Relaxed point defects in Mg3Se2S (Cc)

Each is one defect in a periodic cell, named by the atoms that it adds and removes. Nearby atoms may have rearranged, and its site needn't be the most stable one. Unless it was free, the lattice is the bulk crystal's, which may come from another functional.

Ru in place of one Mg atom (Mg23RuS8Se16, charge -2, atomic moments summing to 1.9 μB), relaxed in r2SCAN+rVV10:
48
Lattice="-5.943 6.1895 6.7325 -5.943 -6.1895 6.7325 8.3428 6.1895 6.7328" pbc="T T T"
Mg -1.138 -0.964 3.442
Mg -1.182 2.959 3.406
S -2.347 0.99 4.323
Se 1.206 3.069 4.303
Mg 5.259 5.631 6.602
Mg -5.888 -1.124 6.803
Mg -2.272 0.927 6.808
Mg -5.928 3.151 6.827
Mg -2.329 5.186 6.846
Mg -2.458 -3.117 6.856
Mg 1.25 3.137 6.891
Se 3.73 3.27 7.51
S -3.565 -1.029 7.603
Se -3.506 3.023 7.636
S 0.021 5.175 7.625
Se 0.072 1.057 7.833
Mg 3.664 3.089 10.044
Mg -3.635 -1.016 10.063
Mg 0.012 5.223 10.085
Mg -3.458 7.206 10.121
Mg -7.059 1.022 10.164
Mg -3.595 3.022 10.193
Mg 3.691 7.232 10.194
Mg -0.004 9.201 10.172
Mg 0.224 1.012 10.741
S 2.613 1.074 10.826
Se -1.254 -1.101 10.877
Se -8.243 -1.086 10.999
S -4.741 0.989 10.981
Se -8.246 3.114 11.023
Se -1.196 3.173 10.991
Se 2.422 5.156 10.972
S -1.14 7.191 10.987
Se 2.429 9.326 10.992
Se -4.694 5.159 11.097
Ru 1.864 0.749 13.118
Mg -4.757 0.943 13.452
Mg -1.165 3.189 13.542
Mg -1.199 7.244 13.47
Mg -4.658 5.2 13.666
Se -9.626 0.994 14.335
Se -5.929 3.044 14.345
Se 1.208 3.003 14.336
Se 1.237 7.183 14.341
Se -2.391 1.097 14.38
S -2.31 5.227 14.362
S 1.307 11.225 14.523
Mg -2.302 5.236 16.825

Ru in place of one Mg atom (Mg23RuS8Se16, charge -4), loosely relaxed in r2SCAN+rVV10:
48
Lattice="-5.943 6.1895 6.7325 -5.943 -6.1895 6.7325 8.3428 6.1895 6.7328" pbc="T T T"
Mg -1.131 -0.964 3.335
S -2.127 1.108 4.09
Se 1.227 3.129 4.457
Ru -5.069 -1.038 6.141
Mg -2.934 -2.738 6.52
Mg -2.963 0.673 6.462
Mg -2.323 5.146 6.721
Mg -5.976 3.094 6.781
Mg 1.233 3.105 7.04
Mg 4.852 5.149 6.993
Se -0.088 1.005 7.65
Se -3.532 3.058 7.599
S -0.047 5.177 7.596
S 7.241 5.192 7.599
Se 3.686 3.023 7.817
S -3.56 -1.008 8.064
Mg -6.85 0.899 9.916
Mg -6.997 -3.098 9.963
Mg -0.339 5.226 10.052
Mg 0.137 1.05 10.182
Mg -3.645 2.945 10.157
Mg -3.529 7.318 10.162
Mg 0.015 9.221 10.151
Mg -3.493 -0.969 10.382
Se 2.002 5.123 10.652
Mg 3.725 6.922 10.743
Se -8.001 2.977 10.777
Mg 3.681 3.293 10.804
Se -8.266 -1.041 10.892
Se 2.452 9.309 10.942
S 2.458 1.023 10.982
Se -1.268 3.043 11.042
Se -4.658 5.165 11
S -1.254 7.282 11.022
Se -1.058 -1.031 11.154
S -4.705 0.995 11.171
Mg 2.401 1.054 13.448
Mg -1.034 7.175 13.521
Mg -1.065 3.135 13.632
Mg -4.696 5.164 13.594
Mg -4.735 1.033 13.65
Se 1.468 6.976 14.101
Se 1.433 3.285 14.163
Se -9.458 1.046 14.336
Se -6.06 3.118 14.338
S -2.324 5.183 14.336
Se -2.303 1.061 14.552
Mg -2.359 5.244 16.801

Ru in place of one Mg atom (Mg23RuS8Se16, charge -3, atomic moments summing to 1 μB), loosely relaxed in r2SCAN+rVV10:
48
Lattice="-5.943 6.1895 6.7325 -5.943 -6.1895 6.7325 8.3428 6.1895 6.7328" pbc="T T T"
Mg -1.222 2.977 3.356
Mg -1.142 -0.898 3.664
Se 1.155 3.039 4.31
S -2.395 1.072 4.418
Mg 5.311 5.563 6.543
Mg -5.98 -1.074 6.841
Mg -2.311 5.223 6.835
Mg -2.496 -3.12 6.909
Mg -2.368 0.994 6.881
Mg 1.244 3.094 6.895
Se 3.726 3.255 7.473
S -3.621 -1.019 7.597
S 0.043 5.15 7.619
Se -3.562 3.126 7.651
Se 0.017 1.044 7.853
S 7.108 5.194 8.072
Mg -3.724 -1.035 10.049
Mg 3.708 3.129 10.015
Mg -7.068 1.084 10.068
Mg 0.002 5.186 10.086
Mg -3.457 7.204 10.13
Mg -3.597 3.043 10.203
Mg 3.696 7.187 10.156
Mg -0.032 9.163 10.165
Mg 0.234 0.899 10.744
Se -1.349 -1.164 10.82
S 2.618 1.16 10.791
Se 2.417 9.266 10.88
Se -8.22 -1.039 10.991
S -4.765 1.005 10.977
Se -1.18 3.115 11.007
Se 2.413 5.142 10.98
S -1.149 7.15 11.016
Se -8.25 3.125 11.094
Se -4.652 5.173 11.177
Ru 1.883 0.382 12.918
Mg 2.469 10.041 13.354
Mg -4.751 0.943 13.453
Mg -1.134 7.224 13.517
Mg -1.109 3.177 13.581
Mg -4.622 5.206 13.739
Se -2.361 1.059 14.33
Se 1.296 2.914 14.302
Se -5.934 3.048 14.337
Se 1.316 7.372 14.258
Se -9.638 0.981 14.359
S -2.27 5.207 14.421
Mg -2.335 5.266 16.941

Ru in place of one Mg atom (Mg23RuS8Se16, charge -1, atomic moments summing to 2.5 μB), loosely relaxed in r2SCAN+rVV10:
48
Lattice="-5.943 6.1895 6.7325 -5.943 -6.1895 6.7325 8.3428 6.1895 6.7328" pbc="T T T"
Mg -1.183 -0.932 3.364
Ru -1.246 2.959 3.483
S -2.374 0.949 4.292
Se 1.234 3.121 4.265
Mg -5.938 -5.204 6.739
Mg -2.366 0.958 6.713
Mg -2.39 -3.01 6.81
Mg -5.852 -1.053 6.827
Mg -5.936 3.184 6.807
Mg 1.186 3.171 6.785
Mg -2.264 5.15 6.779
Mg 4.87 5.158 6.83
S -3.531 -1.006 7.641
Se 0.039 1.037 7.645
Se -3.519 3.07 7.63
Se 3.614 3.07 7.633
S 0.043 5.181 7.637
S 7.188 5.184 7.626
Mg -3.579 -0.985 10.106
Mg 0.013 5.23 10.096
Mg -7.044 1.029 10.185
Mg 0.112 1.04 10.2
Mg -3.557 3.017 10.183
Mg 3.577 3.026 10.192
Mg 3.707 7.238 10.193
Mg -3.476 7.255 10.186
Mg 0.005 9.209 10.182
Se -8.295 -1.011 10.989
Se -1.155 -1.037 11.001
S -4.717 1.015 10.995
S 2.424 1.015 10.998
Se -8.284 3.13 10.987
Se -1.14 3.127 11.005
Se -4.712 5.151 10.993
Se 2.412 5.161 10.992
S -1.145 7.201 10.998
Se 2.426 9.326 10.984
Mg -4.743 0.954 13.454
Mg -4.644 5.161 13.549
Mg -1.166 7.155 13.463
Mg -1.138 3.18 13.579
Se 1.259 3.067 14.35
Se 1.242 7.242 14.349
Se -9.465 1.033 14.356
Se -2.341 1.044 14.358
Se -5.901 3.069 14.355
S -2.332 5.189 14.362
Mg -2.323 5.244 16.834

Ru in place of one Mg atom (Mg23RuS8Se16, charge +1, atomic moments summing to 0.8 μB), loosely relaxed in r2SCAN+rVV10:
48
Lattice="-5.943 6.1895 6.7325 -5.943 -6.1895 6.7325 8.3428 6.1895 6.7328" pbc="T T T"
Mg -1.136 -1.047 3.313
Ru -1.291 2.998 3.524
S -2.269 0.97 4.2
Se 1.048 3.144 4.192
Mg -2.344 0.948 6.732
Mg -5.945 -5.274 6.764
Mg -2.363 -3.015 6.795
Mg -5.929 3.165 6.795
Mg 1.124 3.17 6.839
Mg -2.244 5.138 6.832
Mg 4.844 5.121 6.805
Mg -5.853 -1.004 6.869
S -3.532 -1.012 7.605
Se 0.035 1.015 7.641
Se -3.501 3.056 7.612
Se 3.553 3.055 7.592
S 7.164 5.146 7.604
S 0.042 5.195 7.653
Mg -3.583 -0.911 10.052
Mg -6.966 1.14 10.144
Mg 0.005 5.247 10.12
Mg -3.503 7.199 10.131
Mg 0.105 0.992 10.204
Mg -3.483 3.023 10.188
Mg 3.536 3 10.158
Mg 3.665 7.187 10.183
Mg 0.015 9.193 10.171
Se -8.172 -1.023 10.927
Se -1.2 -1.081 10.983
S -4.689 1.044 10.996
S 2.426 0.988 11.036
Se -8.325 3.121 10.975
Se -4.705 5.13 10.988
Se 2.408 5.127 11.049
S -1.199 7.215 10.98
Se 2.458 9.299 10.979
Se -1.072 3.11 11.058
Mg -1.2 7.155 13.439
Mg -4.736 0.963 13.461
Mg -1.229 3.161 13.61
Mg -4.642 5.14 13.55
Se -9.474 1.03 14.31
Se 1.209 7.25 14.34
Se -2.337 1.003 14.374
Se -5.896 3.061 14.351
S -2.334 5.191 14.375
Se 1.231 3.061 14.556
Mg -2.355 5.224 16.821

Ru in place of one Mg atom (Mg23RuS8Se16, charge +3, atomic moments summing to 0.8 μB), loosely relaxed in r2SCAN+rVV10:
48
Lattice="-5.943 6.1895 6.7325 -5.943 -6.1895 6.7325 8.3428 6.1895 6.7328" pbc="T T T"
Mg -1.134 -1.032 3.307
Ru -1.174 3 3.425
S -2.268 1.21 4.214
Se 1.061 3.091 4.155
Mg -5.9 -5.391 6.691
Mg -2.325 -3.004 6.794
Mg -5.806 -0.907 6.816
Mg -2.346 0.996 6.842
Mg 4.829 5.115 6.792
Mg -6 3.141 6.864
Mg 1.129 3.164 6.949
Mg -2.244 5.089 6.96
S -3.523 -1.014 7.595
Se 0.038 1.005 7.636
Se 3.559 3.05 7.573
S 7.132 5.159 7.625
Se -3.564 3.053 7.659
S 0.049 5.195 7.658
Mg -3.529 -0.842 10.024
Mg 3.548 2.996 10.135
Mg 0.031 5.247 10.129
Mg -3.427 7.075 10.075
Mg 3.568 7.248 10.146
Mg 0.096 0.983 10.204
Mg -6.968 1.165 10.163
Mg -3.517 3.003 10.24
Mg -0.013 9.184 10.159
Se -8.236 -1.279 10.947
Se -1.203 -1.089 10.979
S -4.723 1.003 11.02
S 2.431 0.986 11.001
Se -8.328 3.144 10.98
Se -1.071 3.109 11.032
Se -4.733 5.131 10.989
Se 2.446 5.132 11.028
S -1.185 7.199 10.975
Se 2.405 9.298 11.049
Mg -1.228 7.145 13.421
Mg -4.729 0.962 13.481
Mg -1.32 3.159 13.547
Mg -4.655 5.13 13.543
Se -9.465 1.033 14.265
Se -2.321 1.004 14.367
Se -5.88 3.055 14.354
S -2.344 5.18 14.355
Se 1.153 7.203 14.393
Se 1.272 3.053 14.538
Mg -2.508 5.177 16.761

Au in place of one Mg atom (AuMg23S8Se16, charge +1, atomic moments summing to 1.4 μB), relaxed in r2SCAN+rVV10:
48
Lattice="-5.943 6.1895 6.7325 -5.943 -6.1895 6.7325 8.3428 6.1895 6.7328" pbc="T T T"
Mg -1.116 -1.066 3.303
Au -1.45 2.992 3.645
S -2.316 0.841 4.246
Se 1.131 3.164 4.235
Mg -2.342 0.94 6.739
Mg -5.94 -5.257 6.761
Mg -2.359 -3.008 6.805
Mg -5.909 3.186 6.772
Mg 4.856 5.129 6.813
Mg -2.243 5.16 6.834
Mg -5.836 -0.979 6.86
Mg 1.129 3.176 6.86
S -3.528 -1.012 7.625
Se 0.04 1.017 7.643
Se -3.486 3.066 7.6
Se 3.566 3.062 7.602
S 7.18 5.155 7.598
S 0.045 5.208 7.651
Mg -3.568 -0.898 10.064
Mg -6.935 1.183 10.123
Mg 0.005 5.255 10.117
Mg -3.496 7.21 10.146
Mg 0.107 0.995 10.203
Mg -3.474 3.034 10.175
Mg 3.542 3.005 10.168
Mg 3.675 7.185 10.182
Mg 0.029 9.197 10.17
Se -8.206 -0.885 10.95
Se -1.184 -1.08 10.991
S 2.422 0.997 11.032
S -4.671 1.061 10.996
Se -8.32 3.125 10.983
Se -1.069 3.115 11.047
Se -4.691 5.133 10.987
Se 2.403 5.129 11.04
S -1.186 7.224 10.983
Se 2.477 9.308 10.96
Mg -1.186 7.165 13.441
Mg -4.729 0.973 13.46
Mg -4.637 5.145 13.548
Mg -1.228 3.17 13.602
Se -9.476 1.046 14.329
Se 1.228 7.276 14.325
Se -2.329 1.011 14.371
Se -5.89 3.068 14.351
S -2.326 5.203 14.367
Se 1.24 3.092 14.467
Mg -2.352 5.243 16.81

Au in place of one Mg atom (AuMg23S8Se16, charge +3), loosely relaxed in r2SCAN+rVV10:
48
Lattice="-5.943 6.1895 6.7325 -5.943 -6.1895 6.7325 8.3428 6.1895 6.7328" pbc="T T T"
Mg -1.119 -0.924 3.263
Mg -1.164 2.831 3.623
Se 1.239 3.092 4.237
S -2.375 0.889 4.347
Se -5.213 -1.138 6.305
Mg -5.82 -5.257 6.64
Mg -2.218 5.16 6.551
Mg 4.922 5.151 6.725
Mg -2.312 1.009 6.759
Mg 1.192 3.127 6.786
Mg -5.819 3.256 6.763
Mg -2.312 -3.061 6.851
S 0.037 5.179 7.449
Se -3.423 3.135 7.536
Se 0.074 1.003 7.581
Se 3.6 3.124 7.56
S 7.209 5.207 7.56
S -3.452 -1.002 7.678
Au -6.933 -1.058 8.06
Mg -0.551 5.227 9.762
Mg 3.832 2.6 9.967
Mg 0.122 0.991 10.108
Mg -3.49 3.029 10.116
Mg -3.46 7.242 10.1
Mg 3.874 7.528 10.062
Mg -0.016 9.241 10.109
Mg -3.652 -0.936 10.225
Mg -7 1.334 10.332
Se -8.234 -0.995 10.542
Se -1.201 -1.028 10.911
S 2.435 0.945 10.936
Se -4.677 5.151 10.874
S -1.133 7.222 10.92
S -4.704 1.096 10.988
Se -1.047 3.101 10.962
Se 2.4 9.303 10.97
Se -8.364 3.329 11.07
Mg -4.74 1.007 13.44
Mg -4.643 5.159 13.414
Mg -1.247 7.182 13.359
Mg -1.301 3.101 13.493
S -2.33 5.177 14.237
Se -9.389 0.983 14.253
Se -5.852 3.105 14.316
Se -2.374 0.932 14.359
Se 1.064 7.59 14.533
Se 1.031 2.681 14.563
Mg -2.463 5.169 16.663

Au in place of one Mg atom (AuMg23S8Se16, charge -1), loosely relaxed in r2SCAN+rVV10:
48
Lattice="-5.943 6.1895 6.7325 -5.943 -6.1895 6.7325 8.3428 6.1895 6.7328" pbc="T T T"
Mg -1.096 -1.014 3.305
Au -1.817 2.971 3.812
Se 1.164 3.115 4.247
S -2.4 0.734 4.317
Mg -5.932 -5.179 6.745
Mg -2.341 0.928 6.732
Mg 1.212 3.155 6.748
Mg -2.365 -3.033 6.799
Mg -5.836 -1.109 6.825
Mg -5.902 3.164 6.766
Mg -2.246 5.142 6.801
Mg 4.896 5.134 6.812
S -3.51 -1.037 7.643
Se 0.069 1.018 7.633
Se -3.494 3.05 7.619
Se 3.638 3.05 7.619
S 0.067 5.164 7.626
S 7.225 5.162 7.586
Mg -3.576 -1.045 10.11
Mg -6.951 1.071 10.119
Mg 0.03 5.22 10.084
Mg 0.13 1.024 10.188
Mg -3.505 3.003 10.176
Mg 3.597 3.015 10.177
Mg 3.716 7.221 10.167
Mg -3.484 7.293 10.203
Mg 0.015 9.189 10.169
Se -1.137 -1.057 10.983
Se -8.331 -0.832 11.016
S -4.664 1.002 10.98
S 2.433 1.015 10.997
Se -8.252 3.107 10.968
Se -1.102 3.113 11.004
Se -4.662 5.133 10.983
Se 2.424 5.143 10.983
S -1.138 7.189 10.987
Se 2.443 9.311 10.951
Mg -4.717 0.934 13.439
Mg -4.62 5.134 13.54
Mg -1.144 7.136 13.451
Mg -1.079 3.16 13.581
Se -2.313 1.023 14.338
Se -5.876 3.044 14.34
S -2.306 5.167 14.348
Se 1.279 7.224 14.305
Se -9.451 1.026 14.37
Se 1.276 3.057 14.429
Mg -2.338 5.24 16.812

Au in place of one Mg atom (AuMg23S8Se16, atomic moments summing to 0.7 μB), loosely relaxed in r2SCAN+rVV10:
48
Lattice="-5.943 6.1895 6.7325 -5.943 -6.1895 6.7325 8.3428 6.1895 6.7328" pbc="T T T"
Mg -1.105 -1.054 3.299
Au -1.622 3.009 3.75
S -2.337 0.798 4.267
Se 1.113 3.137 4.308
Mg -2.343 0.916 6.739
Mg -5.905 3.185 6.749
Mg -5.98 -5.191 6.785
Mg -2.379 -3.016 6.824
Mg 1.18 3.173 6.841
Mg 4.863 5.129 6.815
Mg -2.246 5.177 6.82
Mg -5.877 -1.057 6.879
Se 0.047 1.018 7.649
Se -3.487 3.063 7.576
Se 3.605 3.061 7.649
S 7.191 5.155 7.59
S -3.548 -1.026 7.652
S 0.049 5.199 7.651
Mg -3.605 -0.994 10.115
Mg -6.938 1.164 10.113
Mg -3.492 3.019 10.145
Mg 0.009 5.252 10.111
Mg 0.107 1.006 10.205
Mg 3.556 3.015 10.2
Mg 3.697 7.187 10.165
Mg -3.521 7.274 10.199
Mg 0.023 9.199 10.172
Se 2.475 9.312 10.936
Se -1.176 -1.072 10.991
Se -8.258 -0.833 10.969
S -4.671 1.041 10.984
S 2.416 1.008 11.04
Se -8.297 3.125 10.997
Se -1.101 3.12 11.003
Se -4.681 5.127 10.979
Se 2.405 5.145 11.041
S -1.178 7.221 10.989
Mg -4.737 0.962 13.447
Mg -1.176 7.166 13.45
Mg -4.645 5.146 13.539
Mg -1.197 3.172 13.561
Se -2.337 1.015 14.348
Se -5.897 3.063 14.348
Se 1.247 7.27 14.312
Se -9.495 1.047 14.364
S -2.335 5.199 14.35
Se 1.169 3.081 14.467
Mg -2.349 5.263 16.802

Au in place of one Mg atom (AuMg23S8Se16, charge +2, atomic moments summing to 0.7 μB), loosely relaxed in r2SCAN+rVV10:
48
Lattice="-5.943 6.1895 6.7325 -5.943 -6.1895 6.7325 8.3428 6.1895 6.7328" pbc="T T T"
Mg -1.235 -1.217 3.406
Au -0.746 2.23 4.185
S -2.482 0.672 4.376
Se 1.475 3.209 4.421
Mg -5.719 -0.764 6.694
Mg -2.338 -3.053 6.806
Mg -2.345 0.91 6.812
Mg -5.986 3.327 6.814
Mg 4.822 5.201 6.842
Mg -6.02 -5.17 6.909
Mg 1.208 3.208 6.969
Mg -2.307 5.147 7.453
S -3.516 -1.06 7.64
Se -3.573 3.022 7.614
Se 0.031 1.079 7.705
Se 3.628 3.12 7.695
S 0.05 5.242 7.674
S 7.113 5.251 7.707
Se -7.814 -1.937 9.737
Mg -6.897 0.835 9.982
Mg -3.457 -0.891 10.061
Mg 3.669 7.305 10.116
Mg -3.618 2.993 10.199
Mg 3.628 2.994 10.226
Mg 0.091 5.286 10.151
Mg -3.457 7.23 10.248
Mg 0.009 9.231 10.182
Mg 0.072 1.103 10.269
Se 2.499 5.171 10.934
Se -1.111 -1.017 11.027
S -4.713 0.964 10.997
Se -8.242 2.783 11.005
Se -1.181 3.209 10.962
Se -4.759 5.151 10.972
S -1.133 7.223 10.978
Se 2.452 9.364 11.007
S 2.378 1.088 11.159
Mg -1.207 7.26 13.416
Mg -4.753 1.011 13.457
Mg -1.385 3.308 13.486
Mg -4.73 5.208 13.515
Se 1.219 7.35 14.24
Se -2.341 1.126 14.319
Se 1.107 3.464 14.285
S -2.421 5.334 14.331
Se -9.544 1.082 14.418
Se -5.886 3.104 14.368
Mg -2.763 5.317 16.7

Ag in place of one Mg atom (AgMg23S8Se16, charge -1), relaxed in r2SCAN+rVV10:
48
Lattice="-5.943 6.1895 6.7325 -5.943 -6.1895 6.7325 8.3428 6.1895 6.7328" pbc="T T T"
Mg -1.197 -0.964 3.367
Mg -1.2 2.997 3.429
S -2.351 0.998 4.283
Se 1.226 3.122 4.269
Mg -2.369 0.941 6.746
Mg -2.377 -3.007 6.831
Mg -5.962 3.161 6.821
Mg 1.199 3.18 6.821
Mg -2.287 5.149 6.81
Mg 4.878 5.15 6.843
Ag -5.786 -1.039 6.854
Se 0.055 1.045 7.636
Se -3.527 3.066 7.627
Se 3.613 3.061 7.619
S 0.023 5.18 7.614
S 7.191 5.181 7.64
S -3.391 -1.012 7.694
Mg -3.543 -0.965 10.091
Mg 0.035 5.232 10.085
Mg -7.033 1.036 10.153
Mg 0.117 1.041 10.196
Mg -3.571 3.006 10.18
Mg 3.573 3.038 10.187
Mg -3.467 7.23 10.185
Mg 3.672 7.201 10.188
Mg 0.016 9.202 10.191
Se 2.412 5.149 10.912
Se -8.287 -1.042 10.99
Se -1.131 -1.039 11.02
S -4.72 1.001 11.002
S 2.434 1.003 10.995
Se -8.283 3.117 11.007
Se -1.151 3.127 10.986
Se -4.726 5.149 10.998
S -1.154 7.195 10.988
Se 2.441 9.32 10.986
Mg -4.736 0.948 13.459
Mg 2.391 0.974 13.468
Mg -1.146 7.15 13.461
Mg -1.155 3.17 13.554
Mg -4.648 5.149 13.559
Se -2.341 1.038 14.349
Se -9.476 1.03 14.363
Se 1.208 2.995 14.384
Se -5.881 3.051 14.365
S -2.334 5.182 14.354
Se 1.198 7.296 14.376
Mg -2.344 5.234 16.817

Ag in place of one Mg atom (AgMg23S8Se16, charge +1, atomic moments summing to 1.4 μB), relaxed in r2SCAN+rVV10:
48
Lattice="-5.943 6.1895 6.7325 -5.943 -6.1895 6.7325 8.3428 6.1895 6.7328" pbc="T T T"
Mg -1.161 -1.024 3.338
Ag -1.309 2.982 3.536
Se 1.216 3.172 4.241
S -2.347 0.88 4.268
Mg -5.936 -5.262 6.745
Mg -2.352 0.948 6.731
Mg -2.363 -3.01 6.806
Mg -5.819 -0.957 6.835
Mg -5.93 3.193 6.805
Mg -2.244 5.131 6.84
Mg 4.859 5.142 6.822
Mg 1.143 3.171 6.86
S -3.522 -1.01 7.626
Se 0.036 1.022 7.639
Se -3.505 3.06 7.623
Se 3.58 3.063 7.602
S 0.046 5.197 7.648
S 7.174 5.174 7.621
Mg -3.544 -0.883 10.062
Mg -6.967 1.147 10.149
Mg 0.001 5.245 10.111
Mg -3.479 7.192 10.141
Mg 0.109 1.007 10.196
Mg -3.516 3.033 10.193
Mg 3.547 3.006 10.171
Mg 3.677 7.204 10.195
Mg 0.021 9.196 10.175
Se -1.166 -1.069 10.999
Se -8.225 -0.931 10.962
S -4.69 1.046 11.005
S 2.426 0.994 11.019
Se -8.321 3.12 10.987
Se -1.094 3.113 11.037
Se -4.714 5.144 10.993
Se 2.399 5.134 11.018
S -1.178 7.213 10.988
Se 2.457 9.311 10.988
Mg -1.181 7.157 13.446
Mg -4.733 0.969 13.467
Mg -1.235 3.171 13.594
Mg -4.646 5.146 13.552
Se -9.471 1.032 14.319
Se 1.225 7.268 14.342
Se -2.335 1.018 14.379
Se -5.894 3.065 14.358
Se 1.254 3.112 14.376
S -2.333 5.199 14.366
Mg -2.362 5.227 16.809

Ag in place of one Mg atom (AgMg23S8Se16, charge +3), loosely relaxed in r2SCAN+rVV10:
48
Lattice="-5.943 6.1895 6.7325 -5.943 -6.1895 6.7325 8.3428 6.1895 6.7328" pbc="T T T"
Mg -1.22 -1.027 3.334
Ag -0.833 2.289 4.049
Se 1.465 3.204 4.287
S -2.551 0.731 4.363
Mg -5.724 -5.76 6.486
Mg -5.624 -0.669 6.565
Mg 4.844 5.098 6.745
Mg -2.345 -3.026 6.786
Mg -2.389 0.888 6.792
Mg -6.021 3.084 6.837
Mg 1.191 3.173 6.924
Mg -2.217 5.059 6.891
Se 0.01 1.044 7.585
Se -3.577 3.024 7.559
Se 3.627 3.015 7.559
S 7.131 5.106 7.618
S 0.061 5.193 7.601
S -3.57 -1.085 7.67
Se -6.578 -1.721 9.542
Mg -3.538 -0.737 10.082
Mg 0.11 0.973 10.133
Mg 3.575 2.947 10.104
Mg -3.528 3.103 10.109
Mg -0.02 5.259 10.053
Mg -3.44 7.139 10.062
Mg 3.58 7.189 10.136
Mg -0.03 9.207 10.142
Mg -6.916 1.247 10.241
Se -8.317 -0.872 10.942
S 2.448 0.915 10.895
Se -1.087 3.105 10.903
Se 2.366 5.059 10.912
Se -4.761 5.183 10.93
S -1.179 7.202 10.94
Se -1.171 -1.048 10.951
Se -8.355 3.134 10.989
Se 2.381 9.249 11.023
S -4.653 1.162 11.052
Mg -1.648 3.119 13.309
Mg -1.235 7.106 13.367
Mg -4.73 0.982 13.49
Mg -4.722 5.17 13.482
Se -9.473 0.997 14.246
Se -5.895 3.078 14.339
S -2.382 5.155 14.273
Se -2.298 0.977 14.351
Se 1.147 7.11 14.412
Mg -2.479 5.082 16.676

Ag in place of one Mg atom (AgMg23S8Se16, atomic moments summing to 0.7 μB), relaxed in r2SCAN+rVV10:
48
Lattice="-5.943 6.1895 6.7325 -5.943 -6.1895 6.7325 8.3428 6.1895 6.7328" pbc="T T T"
Mg -1.185 -0.962 3.38
Mg -1.169 3.002 3.418
S -2.345 1.006 4.278
Se 1.235 3.12 4.27
Mg -5.914 -5.28 6.718
Mg -2.362 0.953 6.75
Mg -2.375 -3.019 6.832
Ag -5.808 -1.042 6.837
Mg -5.917 3.229 6.801
Mg 1.197 3.164 6.825
Mg -2.259 5.149 6.781
Mg 4.875 5.151 6.856
Se 0.052 1.032 7.639
Se -3.508 3.078 7.62
S 0.043 5.178 7.62
S -3.44 -1.01 7.7
Se 3.611 3.073 7.674
S 7.183 5.181 7.658
Mg -3.529 -0.964 10.125
Mg -7.004 1.029 10.145
Mg -0.074 5.229 10.073
Mg 0.109 1.026 10.194
Mg -3.576 3.012 10.174
Mg 3.571 2.998 10.237
Mg -3.478 7.225 10.175
Mg 3.679 7.25 10.239
Mg 0.004 9.212 10.185
Se -8.27 -1.043 10.95
Se -1.134 -1.041 11.04
S -4.712 1.005 11.004
S 2.426 0.982 10.995
Se -8.281 3.11 10.995
Se -1.161 3.105 10.994
Se -4.723 5.148 10.997
Se 2.335 5.16 10.97
S -1.171 7.213 10.992
Se 2.43 9.342 10.985
Mg -1.175 7.16 13.448
Mg -4.737 0.96 13.465
Mg -1.177 3.16 13.547
Mg -4.64 5.148 13.554
Se 1.245 2.975 14.313
S -2.317 5.182 14.346
Se 1.239 7.313 14.3
Se -9.461 1.018 14.351
Se -2.343 1.025 14.406
Se -5.886 3.062 14.365
Mg -2.336 5.234 16.801

Ag in place of one Mg atom (AgMg23S8Se16, charge +2, atomic moments summing to 0.7 μB), relaxed in r2SCAN+rVV10:
48
Lattice="-5.943 6.1895 6.7325 -5.943 -6.1895 6.7325 8.3428 6.1895 6.7328" pbc="T T T"
Mg -1.205 -1.054 3.333
Ag -0.742 2.184 3.936
Se 1.531 3.092 4.254
S -2.541 0.715 4.353
Mg -5.665 -5.681 6.501
Mg -2.335 -3.03 6.79
Mg -2.428 0.874 6.79
Mg 1.246 3.144 6.826
Mg -5.942 3.203 6.787
Mg -2.135 4.951 6.751
Mg 4.852 5.185 6.786
Mg -5.841 -0.855 6.956
Se -0.02 1.073 7.613
Se -3.526 3.03 7.628
Se 3.637 3.113 7.633
S 0.1 5.148 7.611
S 7.166 5.208 7.617
S -3.564 -1.104 7.674
Se -7.525 -2.364 8.829
Mg -3.347 7.125 10.047
Mg -3.49 -0.887 10.094
Mg -6.926 1.2 10.087
Mg 0.022 5.189 10.101
Mg 0.029 9.234 10.143
Mg 0.057 1.076 10.181
Mg -3.498 3.037 10.222
Mg 3.579 3.07 10.174
Mg 3.537 7.18 10.242
Se -8.314 -0.963 10.629
S 2.395 1.061 10.945
Se -4.74 5.177 10.907
S -1.087 7.201 10.915
Se -1.115 -1.023 10.984
S -4.69 1.029 10.991
Se -8.31 3.084 10.993
Se 2.457 9.382 10.975
Se -1.103 3.133 11.16
Se 2.351 5.081 11.158
Mg -1.219 7.233 13.353
Mg -4.729 0.97 13.456
Mg -4.746 5.199 13.46
Mg -1.372 3.23 13.717
Se -9.346 0.906 14.183
S -2.438 5.311 14.248
Se -5.876 3.084 14.326
Se 1.165 7.346 14.308
Se -2.345 1.022 14.428
Mg -2.532 5.294 16.644

Ni in place of one Mg atom (Mg23NiS8Se16, atomic moments summing to 1.7 μB), relaxed in r2SCAN+rVV10:
48
Lattice="-5.943 6.1895 6.7325 -5.943 -6.1895 6.7325 8.3428 6.1895 6.7328" pbc="T T T"
Mg -1.163 -0.967 3.346
Ni -1.278 2.982 3.519
S -2.287 1.034 4.232
Se 1.075 3.133 4.194
Mg -2.346 0.961 6.712
Mg -5.956 -5.203 6.776
Mg -2.375 -3.011 6.797
Mg -5.927 3.188 6.809
Mg 1.15 3.173 6.772
Mg -2.248 5.144 6.782
Mg 4.856 5.142 6.815
Mg -5.864 -1.04 6.869
S -3.527 -1.001 7.612
Se 0.045 1.03 7.639
Se -3.5 3.069 7.623
Se 3.572 3.067 7.603
S 0.047 5.19 7.636
S 7.175 5.179 7.62
Mg -3.601 -0.966 10.076
Mg 0.01 5.245 10.103
Mg 0.114 1.016 10.201
Mg -7.008 1.059 10.165
Mg -3.507 3.023 10.191
Mg 3.548 3.02 10.17
Mg 3.705 7.22 10.2
Mg -3.51 7.251 10.157
Mg 0.011 9.205 10.179
Se -8.199 -1.086 10.934
Se -1.187 -1.056 10.987
S -4.699 1.03 10.994
S 2.431 1.004 11.032
Se -8.301 3.126 10.969
Se -1.092 3.122 11.048
Se -4.705 5.146 10.991
Se 2.415 5.154 11.032
S -1.184 7.214 10.984
Se 2.447 9.318 10.986
Mg -1.182 7.161 13.448
Mg -4.729 0.965 13.459
Mg -1.15 3.177 13.619
Mg -4.632 5.15 13.553
Se -9.466 1.029 14.324
Se 1.228 7.256 14.342
Se -2.329 1.031 14.375
Se -5.896 3.068 14.353
S -2.323 5.195 14.379
Se 1.253 3.078 14.536
Mg -2.315 5.236 16.843
